Relaxed structures from a DFT study of an adlayer of SiH3 on Si-terminated Mo5Si3(110)

They can include metastable forms and reference structures, such as a clean host or a free molecule. Learned potentials proposed many of the starting structures, and made any amorphous part.

A slab (H30Mo30Si34), relaxed in rev-vdW-DF2 with the first 21 atoms held:
94
Lattice="10.0396 0 0 -0.743 10.012 0 0 0 22.5" pbc="T T F"
Si 9.141 0.834 6
Si 7.344 2.503 6
Si 5.547 4.172 6
Si 3.75 5.84 6
Si 1.953 7.509 6
Si 0.156 9.178 6
Mo 6.842 0.161 7.01
Mo 1.4 1.508 7.01
Mo 3.248 3.498 7.01
Mo 7.846 4.845 7.01
Mo -0.346 6.835 7.01
Mo 4.251 8.183 7.01
Si 4.121 0.834 7.129
Si 0.527 4.172 7.129
Si 6.973 7.509 7.129
Mo 8.93 2.409 8.058
Mo 5.758 2.597 8.058
Mo 5.335 5.746 8.058
Mo 2.164 5.935 8.058
Mo 1.741 9.083 8.058
Mo 8.61 9.272 8.058
Si 0.747 0.841 9.378
Si 7.48 0.849 9.372
Mo 3.23 1.652 9.411
Si 3.89 4.137 9.353
Si 7.218 4.17 9.421
Mo 7.848 6.678 9.387
Si 0.267 7.527 9.358
Si 3.617 7.522 9.414
Mo 6.072 8.339 9.386
Mo 4.268 10.009 9.383
Mo 1.405 3.332 9.483
Mo -0.362 5.005 9.471
Mo 5.265 5.745 10.708
Mo 8.902 2.464 10.798
Mo 5.771 2.565 10.799
Mo 2.162 5.896 10.773
Mo 1.746 9.029 10.76
Mo 8.606 9.293 10.77
Si 4.174 0.778 11.67
Si 6.934 7.547 11.651
Mo 6.859 0.165 11.765
Mo 1.498 1.363 11.806
Mo 3.176 3.543 11.768
Mo -0.402 6.846 11.76
Si 0.447 4.121 11.895
Mo 7.696 4.942 11.91
Mo 4.271 8.204 11.958
Si 9.158 0.859 12.765
Si 5.41 4.061 12.786
Si 1.832 7.424 12.769
Si 7.34 2.485 12.936
Si 0.102 9.111 12.923
Si 3.471 5.717 13.096
H 4.689 6.909 13.147
H 0.301 6.408 13.305
H 1.272 1.569 13.519
H 2.98 3.53 13.55
Si 3.001 1.899 13.823
Si 8.518 6.92 13.911
Si 5.459 9.369 13.999
H 4.452 1.593 14.057
H 7.601 8.088 14.079
H 5.269 3.591 14.227
Si 0.325 4.073 14.247
Si 3.095 8.684 14.234
H 9.206 0.946 14.263
Si 6.82 5.354 14.286
H 2.293 9.931 14.508
H 5.797 6.38 14.605
H 1.464 4.947 14.678
H 5.26 0.169 14.887
H 0.504 2.744 14.892
H 9.174 4.646 14.913
H 6.018 8.479 15.059
H 2.526 2.099 15.225
H 9.228 6.79 15.233
Si -0.125 9.307 15.347
Si 7.306 2.132 15.352
H 7.533 0.662 15.535
H 7.033 4.553 15.527
H 3.338 7.993 15.538
Si 3.447 5.506 15.592
H 1.008 0.701 15.671
H 3.659 4.02 15.677
H 5.993 2.442 15.997
H 0.849 8.406 16.032
H 8.568 9.095 15.956
H 8.393 2.802 16.125
H 4.675 6.098 16.218
H 0.43 5.912 16.886
Si 1.868 5.977 17.278
H 2.155 7.298 17.914
H 2.122 4.905 18.294

A slab (H36Mo30Si36), relaxed in rev-vdW-DF2 with the first 21 atoms held:
102
Lattice="10.0396 0 0 -0.743 10.012 0 0 0 22.5" pbc="T T F"
Si 9.141 0.834 6
Si 7.344 2.503 6
Si 5.547 4.172 6
Si 3.75 5.84 6
Si 1.953 7.509 6
Si 0.156 9.178 6
Mo 6.842 0.161 7.01
Mo 1.4 1.508 7.01
Mo 3.248 3.498 7.01
Mo 7.846 4.845 7.01
Mo -0.346 6.835 7.01
Mo 4.251 8.183 7.01
Si 4.121 0.834 7.129
Si 0.527 4.172 7.129
Si 6.973 7.509 7.129
Mo 8.93 2.409 8.058
Mo 5.758 2.597 8.058
Mo 5.335 5.746 8.058
Mo 2.164 5.935 8.058
Mo 1.741 9.083 8.058
Mo 8.61 9.272 8.058
Mo 5.032 0.018 9.408
Si 7.477 0.823 9.421
Si 0.777 0.869 9.411
Mo 3.214 1.671 9.392
Mo 1.439 3.356 9.408
Si 3.883 4.16 9.421
Si 7.223 4.206 9.412
Mo 9.66 5.008 9.393
Mo 7.883 6.692 9.408
Si 0.288 7.498 9.421
Si 3.629 7.543 9.412
Mo 6.065 8.345 9.392
Mo 5.827 2.613 10.709
Mo 2.233 5.95 10.71
Mo 8.678 9.287 10.709
Mo 8.896 2.385 10.8
Mo 5.3 5.723 10.799
Mo 1.706 9.06 10.8
Si 4.088 0.866 11.587
Si 0.494 4.202 11.587
Si 6.938 7.54 11.587
Mo 1.274 1.579 11.92
Mo 7.717 4.918 11.92
Mo 4.124 8.255 11.92
Mo 7.049 0.081 11.97
Mo 3.454 3.419 11.97
Mo -0.138 6.755 11.97
Si 7.177 2.584 12.843
Si 3.583 5.922 12.843
Si -0.013 9.258 12.843
H 8.257 0.107 13.372
Si 9.267 1.463 13.357
H 4.664 3.446 13.37
Si 5.672 4.804 13.359
H 1.068 6.782 13.372
Si 2.078 8.139 13.358
Si 5.239 0.318 13.626
H 1.591 1.233 13.641
Si 1.645 3.656 13.626
H 8.038 4.566 13.64
Si 8.089 6.989 13.624
H 4.442 7.909 13.641
Si 3.218 1.756 13.844
Si -0.376 5.095 13.843
Si 6.07 8.431 13.844
H 3.362 0.219 14.085
H -0.229 3.557 14.085
H 6.212 6.894 14.085
H 5.064 1.763 14.234
H 1.472 5.1 14.236
H 7.915 8.435 14.232
H 1.56 3.033 14.979
H 8.004 6.369 14.977
H 4.409 9.709 14.979
Si 6.718 2.29 15.19
Si 3.124 5.625 15.192
Si -0.472 8.961 15.191
H 3.24 2.082 15.306
H -0.355 5.419 15.306
H 6.093 8.76 15.306
H 6.964 0.848 15.483
H 3.372 4.183 15.483
H -0.225 7.52 15.484
H 7.891 3.031 15.741
H 4.296 6.368 15.741
H 0.699 9.703 15.744
Si 9.666 2.026 15.942
Si 6.074 5.365 15.945
Si 2.478 8.698 15.944
H 8.424 9.405 16.049
H 1.013 1.497 16.133
H 5.576 2.732 16.051
H 7.461 4.837 16.143
H 1.983 6.065 16.055
H 3.866 8.173 16.141
H 3.325 0.125 16.343
H 9.773 3.464 16.345
H 6.18 6.803 16.345
H 8.837 1.312 16.956
H 5.243 4.653 16.959
H 1.648 7.986 16.958
